Relaxed point defects in SrAl2O4 (P63)

Each is one defect in a periodic cell, named by the atoms that it adds and removes. Nearby atoms may have rearranged, and its site needn't be the most stable one. Unless it was free, the lattice is the bulk crystal's, which may come from another functional.

La in place of one Sr atom (Al36LaO72Sr17, atomic moments summing to 0.4 μB), loosely relaxed in HSE06:
126
Lattice="8.9048 0 -8.4006 -4.4524 7.7118 -8.4006 4.4524 7.7118 8.4006" pbc="T T T"
Sr 4.465 7.701 -12.537
Al 7.358 7.538 -10.889
Al -1.537 7.56 -10.855
Al 3.141 10.309 -10.924
Al 7.599 2.58 -10.835
Al 2.861 5.264 -10.848
O 2.865 8.582 -10.777
O 4.49 5.912 -10.725
O 5.987 8.621 -10.718
O -0.039 8.446 -10.576
O 7.299 11.25 -10.58
O 6.09 3.447 -10.543
Al 1.505 7.842 -9.967
Al 6.026 10.195 -9.961
Al 5.823 5.088 -9.946
O 1.673 6.105 -9.873
O 7.256 6.092 -9.903
O 4.431 10.913 -9.908
La 8.801 15.269 -8.39
O 5.252 4.881 -8.301
Sr 0.009 5.137 -8.255
Sr 4.455 7.721 -8.339
O 1.62 8.451 -8.326
O 6.491 9.818 -8.312
Sr 4.489 12.859 -8.294
Sr 8.91 5.151 -8.23
O 8.836 1.788 -6.676
Al 1.529 7.883 -6.674
Al 6.045 10.158 -6.655
Al 5.771 5.125 -6.648
O -2.915 6.852 -6.591
O 2.9 6.796 -6.528
O 6.01 6.858 -6.485
O 4.423 9.493 -6.511
O 1.583 4.179 -6.389
O 7.286 4.277 -6.373
O 0.011 7.024 -6.389
O 8.95 7.002 -6.389
O 6.038 11.901 -6.357
O 2.847 11.958 -6.411
O 7.424 14.584 -6.386
O 6.079 1.682 -5.776
Al 7.555 2.636 -5.809
Al 2.852 5.229 -5.759
Al -1.538 7.587 -5.768
Al 3.083 10.333 -5.767
Al 7.33 12.937 -5.751
O 4.445 4.514 -5.677
Al 7.421 7.585 -5.743
O 1.651 9.33 -5.696
O 7.24 9.329 -5.677
O 8.923 12.214 -5.688
O -1.759 9.309 -5.628
Sr -0.021 5.133 -4.378
Sr 4.447 12.852 -4.404
Sr 9.013 5.158 -4.293
O 8.165 2.798 -4.171
Sr 4.448 7.727 -4.185
Sr 4.447 2.594 -4.072
O 2.349 5.598 -4.121
O -1.654 6.94 -4.139
O 7.396 6.999 -4.093
Sr -0.033 10.308 -4.078
O 3.639 10.568 -4.119
O 6.836 13.269 -4.1
Sr 8.893 10.299 -4.043
Al 2.853 5.269 -2.479
Al 7.373 7.595 -2.455
Al 3.13 10.31 -2.469
Al 11.752 5.294 -2.438
O 4.483 5.92 -2.386
O 5.97 8.65 -2.358
O 6.104 3.503 -2.254
O 11.811 8.545 -2.289
O 2.891 8.577 -2.333
O 0.038 13.676 -2.262
O 1.505 0.885 -2.25
O 2.853 3.523 -2.213
O -0.035 8.407 -2.232
O 1.617 11.181 -2.196
O 8.835 8.532 -2.118
O 7.323 11.245 -2.142
O 10.265 6.083 -1.869
Al 5.833 5.125 -1.613
Al 1.5 7.844 -1.568
Al 10.361 7.809 -1.619
Al 6.036 10.2 -1.553
Al 1.4 12.807 -1.574
Al 1.6 2.483 -1.529
O 1.69 6.105 -1.467
O 7.225 6.167 -1.459
O 4.44 10.922 -1.474
O 2.823 13.813 -1.494
O -0.002 3.181 -1.433
Sr 4.503 2.602 -0.21
Sr -0.036 10.327 -0.211
Sr 8.935 10.259 -0.152
O 5.273 4.893 0.027
Sr 4.473 7.7 0.008
O 2.158 2.167 0.1
O 10.566 8.301 0.065
O 1.55 8.484 0.067
O 6.524 9.801 0.086
O 0.885 12.592 0.088
Al 1.581 2.444 1.718
Al 5.793 5.105 1.679
Al 1.542 7.878 1.708
Al 6.041 10.149 1.73
O 2.911 6.775 1.801
Al 10.446 7.876 1.763
Al 1.351 12.803 1.753
O 6.014 6.837 1.877
O 4.42 9.492 1.871
O 1.562 4.177 2.046
O 8.948 7.009 2.047
O 2.852 11.958 2.08
O 4.466 4.423 2.589
Al 2.899 5.203 2.575
Al 7.391 7.588 2.647
O 1.681 9.293 2.74
O 7.228 9.327 2.721
Al 3.1 10.309 2.668
O 2.564 5.582 4.243
Sr 4.439 7.676 4.222
O 7.306 6.995 4.294
O 3.67 10.53 4.314

La in place of one Sr atom (Al36LaO72Sr17, charge -1), loosely relaxed in HSE06:
126
Lattice="8.9048 0 -8.4006 -4.4524 7.7118 -8.4006 4.4524 7.7118 8.4006" pbc="T T T"
Sr 4.467 7.729 -12.574
Al 2.881 5.279 -10.868
Al 7.366 7.546 -10.882
Al 3.139 10.316 -10.907
Al 7.607 2.559 -10.84
O 4.511 5.928 -10.751
Al -1.531 7.556 -10.837
O 2.861 8.586 -10.778
O 5.989 8.625 -10.724
O 6.117 3.471 -10.588
O -0.033 8.449 -10.586
O 7.275 11.257 -10.596
Al 7.271 13.087 -10.643
Al 5.837 5.1 -9.961
Al 1.506 7.845 -9.966
Al 6.026 10.2 -9.954
O 1.698 6.109 -9.877
O 7.263 6.113 -9.871
O 4.416 10.877 -9.859
La 8.727 15.147 -8.5
Sr 4.466 7.729 -8.36
O 5.236 4.872 -8.328
O 1.597 8.454 -8.324
O 6.497 9.8 -8.303
Sr 4.559 12.881 -8.332
Sr 0.042 5.12 -8.242
Sr 8.942 5.135 -8.206
Al 5.766 5.114 -6.675
Al 1.524 7.879 -6.671
O 8.85 1.794 -6.647
O -2.921 6.834 -6.551
O 2.894 6.785 -6.564
Al 6.04 10.136 -6.646
O 6.016 6.845 -6.514
O 4.418 9.469 -6.509
O 1.588 4.168 -6.373
O 7.273 4.254 -6.422
O 0.012 7.007 -6.389
O 8.958 6.989 -6.355
O 2.848 11.945 -6.421
O 7.416 14.561 -6.425
O 6.015 11.869 -6.317
O 6.104 1.655 -5.766
Al 7.563 2.639 -5.805
Al 2.855 5.234 -5.765
Al -1.534 7.569 -5.756
Al 3.083 10.324 -5.768
Al 7.318 12.923 -5.776
O 4.448 4.519 -5.68
Al 7.415 7.553 -5.733
O 1.65 9.32 -5.685
O 7.222 9.296 -5.655
O 8.906 12.179 -5.744
O -1.749 9.294 -5.632
Sr -0.016 5.104 -4.352
Sr 4.451 12.858 -4.379
Sr 9.083 5.172 -4.251
O 8.144 2.824 -4.155
Sr 4.485 7.723 -4.181
Sr 4.467 2.591 -4.078
O 2.35 5.633 -4.135
O -1.635 6.927 -4.123
O 7.351 6.954 -4.087
Sr 8.894 10.29 -4.06
Sr -0.07 10.363 -4.059
O 3.651 10.556 -4.123
O 6.855 13.288 -4.119
Al 2.849 5.274 -2.497
Al 7.399 7.586 -2.457
Al 3.155 10.288 -2.47
O 4.479 5.916 -2.391
O 5.997 8.662 -2.376
O 2.838 3.52 -2.267
O 2.918 8.559 -2.299
O 0.155 13.668 -2.296
O 6.106 3.516 -2.229
O -0.029 8.423 -2.244
O 11.808 8.533 -2.235
O 8.846 8.564 -2.157
O 1.64 11.146 -2.195
O 7.341 11.259 -2.169
O 1.514 0.864 -2.146
O 9.98 6.065 -2.125
Al 5.831 5.142 -1.601
Al 10.34 7.717 -1.638
Al 1.495 7.85 -1.562
Al 6.061 10.207 -1.573
Al 1.479 12.786 -1.597
Al 1.6 2.503 -1.513
O 0 3.213 -1.465
O 1.685 6.105 -1.479
O 4.466 10.927 -1.493
O 2.924 13.77 -1.531
O 7.176 6.223 -1.385
Sr 4.515 2.626 -0.195
Sr 8.956 10.243 -0.215
Sr -0.047 10.378 -0.232
O 5.239 4.915 0.03
Sr 4.495 7.668 0.002
O 2.178 2.342 0.122
O 10.455 8.255 0.056
O 1.51 8.481 0.075
O 6.552 9.823 0.068
O 0.976 12.605 0.075
Al 1.581 2.463 1.749
Al 5.801 5.099 1.673
Al 1.54 7.871 1.713
Al 6.059 10.144 1.714
O 2.905 6.762 1.801
Al 10.434 7.858 1.759
O 4.43 9.499 1.817
Al 1.37 12.797 1.762
O 6.019 6.829 1.881
O 8.954 6.979 2.107
O 2.86 11.943 2.122
O 1.569 4.185 2.164
O 4.474 4.408 2.573
Al 2.923 5.221 2.649
Al 7.39 7.582 2.658
O 1.693 9.283 2.746
O 7.241 9.322 2.709
Al 3.124 10.281 2.668
O 2.69 5.633 4.324
O 7.268 7.016 4.308
Sr 4.445 7.614 4.266
O 3.711 10.46 4.312

Mo in place of one Al atom (Al35MoO72Sr18, charge +3), loosely relaxed in r2SCAN:
126
Lattice="8.9048 0 -8.4006 -4.4524 7.7118 -8.4006 4.4524 7.7118 8.4006" pbc="T T T"
Sr 4.605 7.363 -12.697
O 2.82 8.612 -11.052
Al 2.842 5.238 -10.952
O 4.478 5.866 -10.856
Al 7.35 7.566 -10.948
O 5.948 8.641 -10.905
Al 3.025 10.321 -10.907
Al 7.383 13.018 -10.857
Al 7.612 2.597 -10.774
Al -1.53 7.565 -10.794
O 7.319 11.27 -10.669
O 6.084 3.451 -10.546
O -0.037 8.467 -10.513
O 4.436 11.008 -10.189
Al 1.549 7.83 -10.077
Al 6.015 10.213 -10.141
Al 5.804 5.106 -10.019
O 1.653 6.089 -9.99
O 7.185 6.172 -9.879
Sr 8.784 10.269 -8.572
Sr 4.514 7.758 -8.469
O 6.359 9.83 -8.47
Sr 0.111 10.224 -8.481
O 5.043 4.95 -8.438
O 1.842 8.422 -8.438
Sr 0.071 5.137 -8.204
Sr 8.958 5.401 -8.242
Sr 4.32 12.703 -8.205
O 7.115 4.075 -6.862
Al 5.604 5.198 -6.842
Al 1.663 7.847 -6.767
Al 6.052 10.138 -6.77
O 6.175 6.806 -6.712
O 3.022 6.742 -6.558
O -2.837 6.842 -6.566
O 4.431 9.508 -6.582
O 7.411 14.505 -6.595
O 0.12 7.033 -6.476
O 6.088 11.874 -6.498
O 8.914 1.753 -6.437
O 1.617 4.167 -6.184
O 2.859 11.965 -6.089
O 8.986 6.894 -6.003
Mo 7.495 2.651 -5.879
O 7.351 9.339 -5.9
Al -1.419 7.53 -5.788
O 1.661 9.314 -5.81
Al 7.32 12.912 -5.82
O 6.139 1.529 -5.706
O 4.542 4.416 -5.722
Al 2.949 5.21 -5.725
Al 7.394 7.592 -5.741
Al 3.121 10.266 -5.715
O -1.655 9.263 -5.596
O 8.955 12.3 -5.628
O 7.853 3.217 -4.257
Sr 0.131 5.111 -4.233
O -1.567 6.871 -4.16
Sr 4.418 12.751 -4.19
O 6.807 13.302 -4.195
O 2.628 5.625 -4.064
O 7.022 7.119 -4.102
Sr 0.063 10.29 -4.087
O 3.682 10.285 -4.056
Sr 8.941 10.296 -4.116
Sr 4.4 7.718 -4.016
Sr 4.19 2.589 -3.918
Sr 9.012 5.517 -3.783
Al 2.887 5.307 -2.368
Al 7.273 7.622 -2.443
Al 3.119 10.273 -2.4
O 1.556 0.966 -2.252
O 5.994 3.475 -2.281
O 8.864 8.38 -2.272
O -0.067 8.472 -2.291
O 7.288 11.207 -2.268
O 11.832 8.568 -2.204
O 1.63 11.186 -2.228
O 0.079 13.674 -2.213
O 2.848 3.573 -2.065
O 5.899 8.632 -2.122
O 4.468 5.981 -2.03
O 2.879 8.581 -2.024
O 1.519 6.091 -1.634
O 7.345 6.052 -1.648
O 10.517 6.081 -1.55
Al 5.881 5.083 -1.544
Al 1.384 7.832 -1.528
Al 10.389 7.84 -1.544
Al 5.978 10.278 -1.542
O 4.422 11.061 -1.545
Al 1.418 12.768 -1.518
Al 1.574 2.528 -1.449
O 2.784 13.855 -1.381
O -0.021 3.243 -1.335
Sr 8.824 10.325 -0.307
Sr 0.17 15.258 -0.142
O 5.696 4.673 0.127
Sr 4.483 7.736 0.066
O 10.374 8.471 0.106
O 6.468 10.035 0.116
O 0.845 12.505 0.119
O 2.098 2.113 0.175
O 1.11 8.206 0.158
Al 10.389 7.681 1.634
O 2.835 6.713 1.713
Al 1.754 2.482 1.811
Al 5.808 5.044 1.822
Al 1.473 7.824 1.824
Al 6.069 10.166 1.802
Al 1.389 12.798 1.754
O 4.464 9.469 1.946
O 5.979 6.79 1.953
O 8.919 6.889 2.052
O 2.897 11.96 2.101
O 1.455 4.147 2.193
O 4.349 4.388 2.55
Al 2.809 5.231 2.636
Al 7.391 7.515 2.691
O 1.734 9.295 2.73
O 7.291 9.266 2.688
Al 3.148 10.328 2.712
O 2.538 5.754 4.29
Sr 4.46 7.767 4.262
O 7.333 6.984 4.359
O 3.714 10.514 4.374

Mo in place of one Al atom (Al35MoO72Sr18, charge +1, atomic moments summing to 1.8 μB), relaxed in r2SCAN:
126
Lattice="8.9048 0 -8.4006 -4.4524 7.7118 -8.4006 4.4524 7.7118 8.4006" pbc="T T T"
Sr 4.476 7.598 -12.618
Al 3.08 10.315 -10.956
Al 2.858 5.258 -10.901
Al 7.375 7.563 -10.891
O 6.002 8.664 -10.862
Al 7.597 2.625 -10.807
O 4.493 5.903 -10.824
Al -1.515 7.565 -10.85
O 2.908 8.584 -10.79
O 7.341 11.287 -10.559
O 6.081 3.472 -10.495
O -0.032 8.458 -10.501
O 4.468 11.02 -10.156
Al 6.026 10.22 -10.073
Al 5.803 5.129 -9.969
Al 1.534 7.846 -9.98
O 1.679 6.104 -9.922
O 7.22 6.151 -9.86
O 5.123 5.013 -8.351
Sr 4.421 7.738 -8.413
O 6.38 9.821 -8.403
Sr 0.014 5.132 -8.275
O 1.709 8.432 -8.331
Sr 4.42 12.753 -8.306
Al 5.689 5.22 -6.722
Al 1.573 7.836 -6.687
Al 6.008 10.141 -6.722
O 8.966 1.649 -6.552
O 7.37 14.431 -6.591
O 7.24 4.367 -6.532
O -2.877 6.82 -6.51
O 2.952 6.756 -6.525
O 5.974 6.915 -6.455
O 4.387 9.495 -6.549
O 1.593 4.153 -6.394
O 0.059 6.968 -6.425
O 8.93 6.989 -6.432
O 2.776 11.939 -6.404
O 6.016 11.873 -6.418
Mo 7.375 2.505 -6.069
Al 2.888 5.177 -5.779
Al -1.469 7.55 -5.766
Al 7.426 7.63 -5.782
O 7.292 9.374 -5.811
Al 3.048 10.314 -5.783
Al 7.325 12.87 -5.795
O 4.481 4.416 -5.742
O -1.626 9.292 -5.665
O 1.633 9.289 -5.708
O 8.922 12.162 -5.695
O 6.025 1.311 -5.457
Sr 0.032 5.104 -4.4
Sr 4.446 12.82 -4.401
O 7.898 2.928 -4.255
Sr 8.883 5.155 -4.349
Sr 4.441 7.744 -4.2
O 6.838 13.273 -4.158
O 2.422 5.54 -4.135
O -1.535 6.938 -4.123
O 7.455 7.111 -4.114
O 3.62 10.537 -4.144
Sr 4.347 2.558 -3.973
Sr 0.012 10.277 -4.033
Sr 8.905 10.251 -4.029
Al 2.883 5.285 -2.472
Al 3.124 10.316 -2.484
Al 11.77 5.323 -2.419
O 4.508 5.94 -2.38
Al 7.397 7.587 -2.435
O 5.994 8.643 -2.371
O 1.557 0.944 -2.329
O 2.901 8.584 -2.337
O 0.054 13.668 -2.321
O -0.044 8.451 -2.15
O 11.829 8.602 -2.236
O 1.614 11.167 -2.178
O 7.318 11.238 -2.161
O 6.051 3.452 -2.135
O 2.881 3.554 -2.137
O 8.876 8.464 -2.004
Al 5.811 5.111 -1.573
Al 1.513 7.877 -1.559
Al 6.01 10.2 -1.587
Al 1.371 12.791 -1.568
Al 1.606 2.502 -1.529
O 1.694 6.136 -1.51
O 7.264 6.087 -1.537
O 4.443 10.97 -1.542
O 2.78 13.828 -1.477
O 0.021 3.248 -1.446
Al 10.446 7.922 -1.422
O 10.662 6.18 -1.336
Sr 4.522 2.572 -0.122
Sr -0.067 10.279 -0.136
Sr 8.813 10.364 -0.148
Sr 0.065 15.27 -0.073
Sr 4.433 7.695 0.036
O 2.115 2.128 0.105
O 5.231 4.945 0.075
Sr 0.064 5.228 0.1
O 1.61 8.473 0.09
O 6.434 9.791 0.063
O 0.792 12.59 0.081
O 10.593 8.639 0.227
Al 5.728 5.123 1.745
Al 10.397 7.723 1.719
Al 1.538 7.866 1.731
Al 6.023 10.123 1.727
Al 1.334 12.796 1.737
Al 1.678 2.431 1.753
O 2.885 6.747 1.85
O 8.871 6.904 1.894
O 4.413 9.457 1.934
O 5.955 6.849 1.959
O 2.839 11.927 2.022
O 1.533 4.145 2.109
Al 7.4 7.573 2.622
O 4.411 4.453 2.696
Al 2.834 5.214 2.681
O 7.28 9.321 2.65
Al 3.075 10.307 2.671
O 1.664 9.275 2.763
Sr 4.427 7.755 4.225
O 2.371 5.646 4.328
O 7.424 7.033 4.288
O 3.628 10.544 4.324

Mo in place of one Al atom (Al35MoO72Sr18, charge -1, atomic moments summing to 1.8 μB), loosely relaxed in r2SCAN:
126
Lattice="8.9048 0 -8.4006 -4.4524 7.7118 -8.4006 4.4524 7.7118 8.4006" pbc="T T T"
Sr 4.324 7.706 -12.53
O 2.212 8.59 -11.365
Al 7.534 2.636 -10.885
Al 7.378 7.54 -10.899
Mo 3.14 10.415 -10.917
Al 7.346 12.938 -10.861
Al 2.831 5.27 -10.792
O 6.037 8.661 -10.769
Al -1.623 7.554 -10.704
O 6.01 3.482 -10.576
O 7.486 11.195 -10.581
O 4.405 6.01 -10.512
O 4.763 11.471 -10.417
O -0.267 8.475 -10.127
Al 6.039 10.285 -10.099
O 1.484 6.089 -10.025
Al 1.372 7.86 -10.027
Al 5.779 5.089 -9.888
O 7.211 6.097 -9.917
Sr 4.506 7.768 -8.354
O 1.877 8.339 -8.414
O 6.29 9.976 -8.382
Sr -0.015 5.119 -8.282
Sr 8.924 5.076 -8.258
Sr 4.519 12.867 -8.281
O 5.336 4.774 -8.227
Sr 0.121 10.221 -8.18
O 8.863 1.858 -6.88
Al 1.637 7.811 -6.757
Al 6.023 10.182 -6.664
Al 5.81 5.08 -6.572
O 3.008 6.749 -6.551
O -2.851 6.833 -6.616
O 6.032 6.831 -6.49
O 0.079 7.014 -6.493
O 8.958 6.993 -6.474
O 2.791 11.953 -6.519
O 7.394 14.509 -6.458
O 1.614 4.174 -6.366
O 4.44 9.486 -6.383
O 7.344 4.264 -6.262
O 6.043 11.906 -6.321
O 6.101 1.694 -5.853
Al 7.618 2.563 -5.865
O 1.625 9.336 -5.865
Al -1.477 7.59 -5.847
Al 7.451 7.569 -5.783
O -1.622 9.336 -5.848
O 7.318 9.327 -5.843
Al 3.049 10.369 -5.79
Al 2.905 5.204 -5.734
O 8.958 12.195 -5.658
Al 7.364 12.915 -5.737
O 4.49 4.491 -5.577
Sr 0.029 5.136 -4.387
O 8.472 2.462 -4.325
Sr 8.903 4.997 -4.318
O 2.369 5.776 -4.16
O -1.509 7.031 -4.178
Sr 4.463 7.611 -4.224
Sr 4.519 12.904 -4.239
O 7.405 7.008 -4.122
O 3.436 10.704 -4.124
O 6.946 13.225 -4.078
Sr 0.035 10.201 -4.046
Sr 8.887 10.247 -4.027
Sr 4.589 2.408 -3.92
Al 2.846 5.244 -2.556
O 2.712 3.505 -2.534
Al 7.352 7.523 -2.452
Al 3.099 10.291 -2.464
O 4.494 5.83 -2.401
O 2.9 8.546 -2.408
O 5.996 8.645 -2.401
O 11.737 8.61 -2.396
O 0.068 13.609 -2.392
O 1.399 0.863 -2.212
O -0.015 8.375 -2.135
O 8.85 8.39 -2.119
O 1.577 11.072 -2.058
O 7.327 11.25 -2.074
O 5.934 3.346 -1.66
Al 1.581 2.522 -1.632
Al 1.553 7.8 -1.569
Al 10.42 7.824 -1.573
Al 6.036 10.17 -1.552
O -0.033 3.241 -1.545
O 1.707 6.057 -1.484
O 4.45 10.91 -1.534
Al 1.303 12.726 -1.538
O 2.728 13.726 -1.465
Al 5.732 5.089 -1.427
O 7.154 6.131 -1.395
O 10.733 6.116 -1.393
Sr 13.268 7.64 -0.072
Sr -0.062 10.196 -0.139
O 2.175 2.426 -0.002
Sr 8.904 10.214 -0.032
Sr 4.465 7.687 0.091
O 1.709 8.432 0.065
O 10.538 8.397 0.069
O 6.455 9.75 0.098
O 0.658 12.553 0.087
O 5.059 5.104 0.193
Al 1.595 2.489 1.635
Al 1.567 7.854 1.715
Al 10.469 7.867 1.73
Al 1.309 12.816 1.691
Al 5.744 5.171 1.799
Al 6.054 10.14 1.761
O 2.951 6.796 1.937
O 4.43 9.489 1.936
O 2.826 11.943 1.932
O 8.961 6.993 2.033
O 1.575 4.196 2.086
O 6.017 6.874 2.103
Al 3.056 10.335 2.616
Al 2.872 5.211 2.687
Al 7.465 7.628 2.728
O 1.639 9.311 2.69
O 7.321 9.365 2.683
O 4.466 4.46 2.781
Sr 4.384 7.711 4.216
O 2.38 5.618 4.319
O 3.562 10.618 4.261
O 7.541 7.157 4.411

Mo in place of one Al atom (Al35MoO72Sr18, charge -3, atomic moments summing to 1.7 μB), loosely relaxed in r2SCAN:
126
Lattice="8.9048 0 -8.4006 -4.4524 7.7118 -8.4006 4.4524 7.7118 8.4006" pbc="T T T"
Sr 4.42 7.79 -12.282
O -0.011 7.802 -11.265
O 6.148 3.514 -10.794
Al 2.946 5.402 -10.752
Al 7.367 7.585 -10.848
O 7.466 11.243 -10.651
Mo 2.824 10.453 -10.643
O 4.578 5.932 -10.366
O 3.013 8.26 -10.408
O 6.09 8.701 -10.409
O 4.716 11.514 -10.422
O 1.071 9.818 -10.126
Al 5.993 10.427 -10.054
O 7.427 6.08 -9.955
Al 1.299 7.915 -10.024
Al 6.008 5.046 -9.933
O 1.554 6.027 -9.944
Sr 4.435 7.843 -8.463
Sr 8.756 10.262 -8.548
Sr 8.849 15.364 -8.441
O 5.807 4.56 -8.278
O 0.765 7.909 -8.29
O 6.235 10.442 -8.304
Sr 4.425 12.799 -8.349
Sr 8.944 5.041 -8.189
Sr -0.002 5.345 -8.224
Sr 0.097 10.302 -8.026
O 8.854 1.821 -6.725
O -2.774 6.829 -6.706
O 2.851 6.757 -6.732
Al 1.401 7.749 -6.677
Al 5.883 5.022 -6.601
Al 6.032 10.276 -6.58
O 2.775 11.93 -6.601
O 7.317 14.442 -6.634
O 6.043 6.781 -6.534
O 8.978 6.936 -6.422
O 1.534 4.167 -6.287
O 4.491 9.476 -6.311
O 7.356 4.227 -6.072
O 1.647 9.35 -5.98
O 7.387 9.304 -6.012
O 4.404 4.448 -5.857
O 0.057 6.913 -5.912
O 6.035 11.892 -5.917
Al 2.848 5.245 -5.824
Al 7.454 7.549 -5.823
O -1.615 9.319 -5.792
Al 3.071 10.396 -5.824
O 6.14 1.579 -5.716
Al 7.611 2.523 -5.674
Al -1.562 7.563 -5.688
O 8.942 12.246 -5.652
Al 7.362 13.008 -5.645
Sr 0.04 5.142 -4.159
O 2.487 5.822 -4.2
Sr 4.5 7.688 -4.236
O 8.35 2.462 -4.092
Sr 8.83 4.978 -4.142
O -1.927 7.033 -4.06
O 7.348 7.125 -4.124
Sr 0.118 10.308 -4.085
Sr 8.894 10.291 -4.114
O 3.329 10.753 -4.139
Sr 4.47 2.457 -4.021
Sr 4.585 13.06 -3.966
O 7.108 13.577 -4.02
Al 2.948 5.317 -2.57
Al 2.776 15.12 -2.6
Al -1.271 2.583 -2.539
O 2.745 3.582 -2.515
Al 11.781 5.286 -2.483
Al 7.356 7.711 -2.474
O 5.995 8.834 -2.458
Al 3.094 10.36 -2.462
O 4.576 5.949 -2.408
O 0.029 8.376 -2.374
O 2.945 8.609 -2.325
O 11.82 8.592 -2.256
O 0.037 13.666 -2.286
O 1.578 0.917 -2.231
O 8.905 8.532 -2.23
O 7.374 11.336 -2.232
O 1.541 11.088 -2.058
Al 6 5.086 -1.669
Al 1.644 2.563 -1.624
O 0.019 3.263 -1.582
Al 1.53 7.836 -1.616
Al 10.39 7.862 -1.556
Al 6.036 10.366 -1.612
O 4.442 11.082 -1.608
O 1.738 6.095 -1.543
O 10.649 6.148 -1.467
Al 1.306 12.741 -1.523
O 2.737 13.726 -1.529
O 7.133 6.465 -1.291
Sr 4.588 7.594 -0.167
Sr 8.903 10.305 -0.16
O 5.175 4.94 -0.05
O 2.134 2.444 0.046
O 1.46 8.44 0.025
O 6.505 9.979 0.033
O 10.337 8.392 0.105
O 0.724 12.528 0.114
Al 5.756 5.15 1.587
Al 1.58 2.464 1.706
O 6.013 6.867 1.695
Al 1.548 7.849 1.667
O 4.402 9.473 1.737
Al 6.019 10.156 1.711
Al 1.333 12.818 1.725
O 2.923 6.762 1.764
Al 10.392 7.826 1.761
O 2.822 11.945 2.045
O 1.553 4.164 2.15
O 8.928 6.953 2.213
O 4.447 4.471 2.585
Al 2.851 5.238 2.621
Al 7.317 7.511 2.646
Al 3.127 10.304 2.585
O 1.701 9.278 2.688
O 7.184 9.262 2.678
O 6.836 6.806 4.193
Sr 4.404 7.688 4.176
O 3.766 10.431 4.218
O 2.466 5.697 4.269

Mo in place of one Al atom (Al35MoO72Sr18, charge -2, atomic moments summing to 2.6 μB), loosely relaxed in r2SCAN:
126
Lattice="8.9048 0 -8.4006 -4.4524 7.7118 -8.4006 4.4524 7.7118 8.4006" pbc="T T T"
Sr 4.314 7.749 -12.477
O 2.229 8.582 -11.328
Al 7.519 2.634 -10.892
Al 7.396 7.522 -10.903
Mo 3.154 10.448 -10.896
Al 2.824 5.271 -10.781
O 6.073 8.646 -10.766
Al 7.315 12.915 -10.843
Al -1.639 7.54 -10.694
O 5.994 3.483 -10.605
O 7.491 11.168 -10.587
O 4.399 6.01 -10.497
O 4.856 11.627 -10.513
Al 5.964 10.301 -10.152
O -0.284 8.45 -10.113
O 1.486 6.086 -10.001
Al 1.363 7.858 -10.012
Al 5.777 5.084 -9.892
O 7.224 6.07 -9.936
Sr 8.793 10.171 -8.577
Sr 4.475 7.841 -8.382
O 1.849 8.336 -8.394
O 6.241 10.022 -8.41
Sr 4.481 12.782 -8.364
Sr 8.927 5.045 -8.254
Sr -0.026 5.125 -8.277
O 5.361 4.74 -8.233
Sr 0.141 10.236 -8.183
O 8.872 1.872 -6.929
Al 1.636 7.806 -6.741
Al 6.021 10.198 -6.684
Al 5.82 5.076 -6.581
O -2.837 6.812 -6.639
O 3.015 6.75 -6.56
O 6.042 6.828 -6.512
O 0.085 6.997 -6.479
O 8.962 6.996 -6.509
O 1.619 4.173 -6.368
O 4.452 9.485 -6.363
O 2.802 11.968 -6.445
O 7.401 14.512 -6.445
O 7.349 4.255 -6.263
O 6.046 11.914 -6.316
Al -1.476 7.575 -5.855
O -1.615 9.32 -5.88
O 7.34 9.336 -5.907
O 6.143 1.676 -5.812
Al 7.658 2.556 -5.849
Al 7.459 7.578 -5.815
O 1.643 9.323 -5.832
Al 3.061 10.363 -5.765
Al 2.911 5.208 -5.74
Al 7.366 12.92 -5.726
O 4.498 4.502 -5.58
O 8.958 12.194 -5.643
O 8.579 2.464 -4.351
Sr 0.042 5.125 -4.375
Sr 8.902 4.993 -4.324
Sr 4.505 12.906 -4.302
O 2.376 5.799 -4.17
O -1.493 7.02 -4.185
Sr 4.462 7.611 -4.229
O 7.426 7.054 -4.142
O 3.476 10.691 -4.103
O 6.932 13.212 -4.067
Sr 0.011 10.187 -4.042
Sr 8.867 10.234 -4.033
Sr 4.631 2.42 -3.875
O 2.65 3.513 -2.599
Al 2.838 5.248 -2.564
Al 7.35 7.534 -2.461
Al 3.105 10.284 -2.453
O 4.467 5.865 -2.366
O 2.909 8.539 -2.408
O 11.725 8.612 -2.394
O 6.004 8.67 -2.427
O 0.053 13.585 -2.384
O 1.385 0.851 -2.176
O 0.001 8.356 -2.139
O 8.852 8.385 -2.098
O 1.574 11.056 -2.072
O 7.327 11.252 -2.055
O 5.748 3.341 -1.728
Al 1.567 2.529 -1.642
O -0.052 3.238 -1.552
Al 1.567 7.794 -1.565
O 1.697 6.049 -1.484
Al 10.423 7.829 -1.542
Al 6.031 10.174 -1.545
O 4.441 10.901 -1.501
Al 1.289 12.702 -1.538
O 2.712 13.706 -1.466
Al 5.722 5.062 -1.439
O 7.116 6.16 -1.401
O 10.795 6.143 -1.323
Sr 13.236 7.612 -0.073
O 2.186 2.509 -0.018
Sr 8.889 10.212 -0.022
Sr 4.498 7.66 0.084
O 1.722 8.443 0.06
O 10.547 8.433 0.09
O 6.45 9.734 0.098
O 0.655 12.514 0.091
O 5.098 5.108 0.216
Al 1.603 2.497 1.624
Al 1.575 7.855 1.703
Al 10.472 7.868 1.743
Al 1.306 12.797 1.692
Al 5.755 5.176 1.827
Al 6.054 10.136 1.762
O 2.955 6.793 1.936
O 4.433 9.483 1.937
O 2.825 11.931 1.939
O 8.961 7.003 2.048
O 1.586 4.2 2.097
O 6.01 6.885 2.121
Al 3.058 10.323 2.617
Al 2.872 5.217 2.705
Al 7.465 7.641 2.734
O 1.642 9.297 2.701
O 7.333 9.376 2.676
O 4.467 4.468 2.802
Sr 4.369 7.685 4.235
O 2.383 5.647 4.334
O 3.568 10.606 4.26
O 7.516 7.157 4.417
